Relaxed structures: P4/mmm MnGa(101) on R-3 La4Ti3O12(01-12)

2 cells of MnGa(101) on 1 of La4Ti3O12(01-12), with [010] along [2-1-10]; the film is strained by +1.3% and +0.3% in the plane and −0.9% along its normal. The learned potential PET-MAD placed the film on the substrate, for up to three pairs of terminations. DFT then relaxed up to 6 Å on each side of the interface, with the rest of the substrate held and the rest of the film rigid, and the same atoms of each slab alone.

The interface (24 Ga, 16 La, 24 Mn, 48 O and 12 Ti atoms), relaxed in r2SCAN+rVV10:
124
Lattice="5.5496 0 0 0 9.2656 0 0 0 43.2" pbc="T T F"
O 2.965 5.258 6.579
La 5.33 4.856 6.751
O 1.361 0.367 6.99
O 5.297 7.107 7.14
La 2.85 7.782 7.18
O 4.075 0.509 7.422
O 1.335 3.07 7.492
Ti 0.105 1.399 7.637
O 4.249 3.152 8.02
Ti 2.637 4.25 8.185
O 1.121 5.405 8.65
O 4.034 5.636 9.009
Ti 0.01 7.055 9.012
O 1.633 7.983 9.171
O 0.388 1.333 9.446
La 2.821 1.066 9.466
O 4.3 8.24 9.698
O 2.458 3.683 10.096
La 5.522 3.7 10.214
La 2.779 6.513 10.877
O 0.309 6.502 10.98
O 4.02 1.983 11.369
La 0 9.224 11.589
O 2.409 8.928 11.66
O 1.173 2.216 11.93
Ti 2.775 3.155 12.118
O 4.324 4.556 12.161
O 1.546 4.748 12.682
Ti 0 5.942 12.799
O 4.004 7.135 12.916
O 1.226 7.327 13.436
Ti 2.775 8.729 13.479
O 4.377 0.402 13.668
O 3.141 2.956 13.938
La 0 2.66 14.008
O 1.539 0.622 14.263
La 2.775 5.373 14.716
O 5.229 5.482 14.674
O 3.095 8.063 15.434
La 0 8.172 15.391
O 1.236 3.658 15.844
La 2.775 1.62 16.099
O 5.183 1.324 16.169
O 3.948 3.878 16.439
Ti 0 4.816 16.628
O 1.549 6.218 16.671
O 4.321 6.41 17.191
Ti 2.775 7.604 17.308
O 1.229 8.797 17.425
O 4.001 8.989 17.946
Ti 0 1.125 17.988
O 1.602 2.064 18.177
O 0.373 4.618 18.438
La 2.787 4.361 18.486
O 4.306 2.284 18.739
O 2.42 7.059 19.131
La 5.539 7.059 19.261
La 2.793 0.574 19.907
O 0.302 0.535 19.984
O 4.043 5.339 20.328
La 0.047 3.245 20.554
O 2.498 2.979 20.725
O 1.197 5.415 21
Ti 2.779 6.45 21.1
O 4.154 7.996 21.077
O 1.421 7.949 21.542
Ti 0.08 0.046 21.882
O 4.041 1.171 22.126
O 1.396 1.203 22.438
Ti 2.935 2.829 22.487
O 4.5 3.781 22.584
O 3.135 6.382 22.904
La 0.022 5.843 23.029
La 2.848 8.667 23.398
O 1.844 3.812 23.564
O 5.305 8.363 23.613
Mn 2.368 3.881 25.426
Mn 5.318 8.509 25.614
Ga 3.816 1.528 26.111
Ga 1.114 1.506 26.157
Ga 1.077 6.186 26.211
Ga 3.843 6.183 26.151
Mn 5.173 3.887 26.256
Mn 2.501 8.503 26.45
Mn 5.224 0.891 28.379
Ga 1.098 3.19 28.36
Ga 3.803 3.18 28.374
Mn 2.471 5.522 28.399
Ga 1.033 7.819 28.426
Ga 3.894 7.81 28.443
Mn 2.454 0.872 28.526
Mn 5.242 5.47 28.514
Ga 1.051 0.313 30.637
Ga 3.859 0.313 30.642
Mn 2.454 2.633 30.629
Mn 5.229 2.632 30.619
Ga 1.085 4.941 30.638
Ga 3.832 4.94 30.64
Mn 2.458 7.268 30.641
Mn 5.234 7.254 30.642
Ga 1.068 2.038 32.83
Ga 3.843 2.038 32.83
Mn 2.456 4.355 32.83
Mn 5.23 4.355 32.83
Ga 1.068 6.671 32.83
Ga 3.843 6.671 32.83
Mn 2.456 8.988 32.83
Mn 5.23 8.988 32.83
Mn 2.456 1.417 35.013
Mn 5.23 1.417 35.013
Ga 1.068 3.733 35.013
Ga 3.843 3.733 35.013
Mn 2.456 6.05 35.013
Mn 5.23 6.05 35.013
Ga 1.068 8.366 35.013
Ga 3.843 8.366 35.013
Ga 1.068 0.796 37.196
Ga 3.843 0.796 37.196
Mn 2.456 3.112 37.196
Mn 5.23 3.112 37.196
Ga 1.068 5.428 37.196
Ga 3.843 5.428 37.196
Mn 2.456 7.745 37.196
Mn 5.23 7.745 37.196

The slab of R-3 La4Ti3O12(01-12) alone (16 La, 48 O and 12 Ti atoms), relaxed in r2SCAN+rVV10:
76
Lattice="5.5496 0 0 0 9.2656 0 0 0 30.24" pbc="T T F"
O 2.965 5.258 6.647
La 5.33 4.856 6.819
O 1.361 0.367 7.058
O 5.297 7.107 7.208
La 2.85 7.782 7.248
O 4.075 0.509 7.49
O 1.335 3.07 7.56
Ti 0.105 1.399 7.705
O 4.249 3.152 8.088
Ti 2.637 4.25 8.253
O 1.121 5.405 8.718
O 4.034 5.636 9.077
Ti 0.01 7.055 9.08
O 1.633 7.983 9.238
La 2.821 1.066 9.534
O 0.388 1.333 9.514
O 4.3 8.24 9.766
O 2.458 3.683 10.164
La 5.522 3.7 10.282
La 2.779 6.513 10.945
O 0.309 6.502 11.048
O 4.02 1.983 11.437
O 2.409 8.928 11.728
La 0 9.224 11.657
O 1.173 2.216 11.998
Ti 2.775 3.155 12.186
O 4.324 4.556 12.229
O 1.546 4.748 12.749
Ti 0 5.942 12.867
O 4.004 7.135 12.984
O 1.226 7.327 13.504
Ti 2.775 8.729 13.547
O 4.377 0.402 13.736
O 3.141 2.956 14.006
La 0 2.66 14.076
O 1.539 0.622 14.331
O 5.229 5.482 14.741
La 2.775 5.373 14.784
O 3.095 8.063 15.501
La 0 8.172 15.459
O 1.236 3.658 15.912
O 5.183 1.324 16.237
La 2.775 1.62 16.167
O 3.948 3.878 16.507
Ti 0 4.816 16.696
O 1.549 6.218 16.738
O 4.321 6.41 17.259
Ti 2.775 7.604 17.376
O 1.229 8.797 17.493
O 4.001 8.989 18.014
Ti 0 1.125 18.056
O 1.602 2.064 18.245
O 0.35 4.612 18.512
La 2.753 4.334 18.57
O 4.304 2.289 18.816
O 2.468 7.063 19.201
La 5.54 7.049 19.291
La 2.788 0.568 19.958
O 0.312 0.568 20.076
O 4.013 5.304 20.476
O 2.368 2.954 20.733
La 5.478 3.208 20.717
O 1.139 5.565 20.99
Ti 2.755 6.485 21.166
O 4.312 7.883 21.202
O 1.656 8.135 21.54
Ti 0.113 0.022 22.002
O 4.074 1.124 22.149
Ti 2.64 2.885 22.541
O 1.436 1.197 22.694
O 4.222 3.771 22.759
La 5.452 5.805 22.961
O 3.003 6.429 23.041
O 1.385 3.918 23.189
La 2.955 8.682 23.44
O 5.362 8.279 23.606

The strained slab of P4/mmm MnGa(101) alone (24 Ga and 24 Mn atoms), relaxed in r2SCAN+rVV10:
48
Lattice="5.5496 0 0 0 9.2656 0 0 0 24" pbc="T T F"
Ga 1.066 1.349 6.365
Ga 3.841 1.349 6.365
Ga 1.066 5.982 6.365
Ga 3.841 5.982 6.365
Mn 2.454 3.653 6.493
Mn 5.229 3.653 6.493
Mn 2.454 8.286 6.493
Mn 5.229 8.286 6.493
Mn 2.454 0.697 8.735
Mn 5.229 0.697 8.735
Ga 1.067 2.991 8.698
Ga 3.841 2.991 8.698
Mn 2.454 5.33 8.735
Mn 5.229 5.33 8.735
Ga 1.067 7.624 8.698
Ga 3.841 7.624 8.698
Ga 1.066 0.097 10.907
Ga 3.841 0.097 10.907
Mn 2.454 2.412 10.905
Mn 5.229 2.412 10.905
Ga 1.066 4.729 10.907
Ga 3.841 4.729 10.907
Mn 2.454 7.045 10.905
Mn 5.229 7.045 10.905
Ga 1.066 1.8 13.091
Ga 3.841 1.8 13.091
Mn 2.454 4.117 13.091
Mn 5.228 4.117 13.091
Ga 1.066 6.433 13.091
Ga 3.841 6.433 13.091
Mn 2.454 8.75 13.091
Mn 5.228 8.75 13.091
Mn 2.454 1.179 15.274
Mn 5.228 1.179 15.274
Ga 1.066 3.495 15.274
Ga 3.841 3.495 15.274
Mn 2.454 5.812 15.274
Mn 5.228 5.812 15.274
Ga 1.066 8.128 15.274
Ga 3.841 8.128 15.274
Ga 1.066 0.557 17.457
Ga 3.841 0.557 17.457
Mn 2.454 2.874 17.457
Mn 5.228 2.874 17.457
Ga 1.066 5.19 17.457
Ga 3.841 5.19 17.457
Mn 2.454 7.507 17.457
Mn 5.228 7.507 17.457
